Relaxed point defects in SrPb3S4 (Pm-3m)

Each is one defect in a periodic cell, named by the atoms that it adds and removes. Nearby atoms may have rearranged, and its site needn't be the most stable one. Unless it was free, the lattice is the bulk crystal's, which may come from another functional.

One S vacancy (Pb24S31Sr8), relaxed in r2SCAN+rVV10:
63
Lattice="11.9178 0 0 0 11.9178 0 0 0 11.9178" pbc="T T T"
S 2.979 0.006 0.006
S 8.938 0.002 0.002
S 0.006 2.979 0.006
Pb 2.979 2.979 0.045
S 5.953 2.979 0.006
S 2.979 5.953 0.006
S 8.938 5.957 0.002
S 0.002 8.938 0.002
S 5.957 8.938 0.002
S 0.006 0.006 2.979
Pb 2.979 0.045 2.979
S 5.953 0.006 2.979
Pb 0.045 2.979 2.979
Pb 5.914 2.979 2.979
S 8.938 2.979 2.979
Pb 2.979 5.914 2.979
S 0.006 5.953 2.979
S 5.953 5.953 2.979
Pb 8.938 5.962 2.979
S 2.979 8.938 2.979
Pb 5.962 8.938 2.979
S 8.938 8.938 2.979
Pb 11.915 8.938 2.979
Pb 8.938 11.915 2.979
Pb 2.979 2.979 5.914
S 2.979 0.006 5.953
S 8.938 0.002 5.957
S 0.006 2.979 5.953
S 5.953 2.979 5.953
Pb 8.938 2.979 5.962
S 2.979 5.953 5.953
Sr 5.961 5.961 5.961
S 8.938 5.957 5.957
Sr 11.916 5.961 5.961
S 0.002 8.938 5.957
Pb 2.979 8.938 5.962
S 5.957 8.938 5.957
Pb 8.938 8.938 5.96
Sr 5.961 11.916 5.961
Sr 11.916 11.916 5.961
S 0.002 0.002 8.938
S 5.957 0.002 8.938
S 2.979 2.979 8.938
Pb 5.962 2.979 8.938
S 8.938 2.979 8.938
Pb 11.915 2.979 8.938
S 0.002 5.957 8.938
Pb 2.979 5.962 8.938
S 5.957 5.957 8.938
Pb 8.938 5.96 8.938
S 2.979 8.938 8.938
Pb 5.96 8.938 8.938
S 8.938 8.938 8.938
Pb 11.916 8.938 8.938
Pb 2.979 11.915 8.938
Pb 8.938 11.916 8.938
Pb 8.938 2.979 11.915
Sr 5.961 5.961 11.916
Sr 11.916 5.961 11.916
Pb 2.979 8.938 11.915
Pb 8.938 8.938 11.916
Sr 5.961 11.916 11.916
Sr 11.916 11.916 11.916
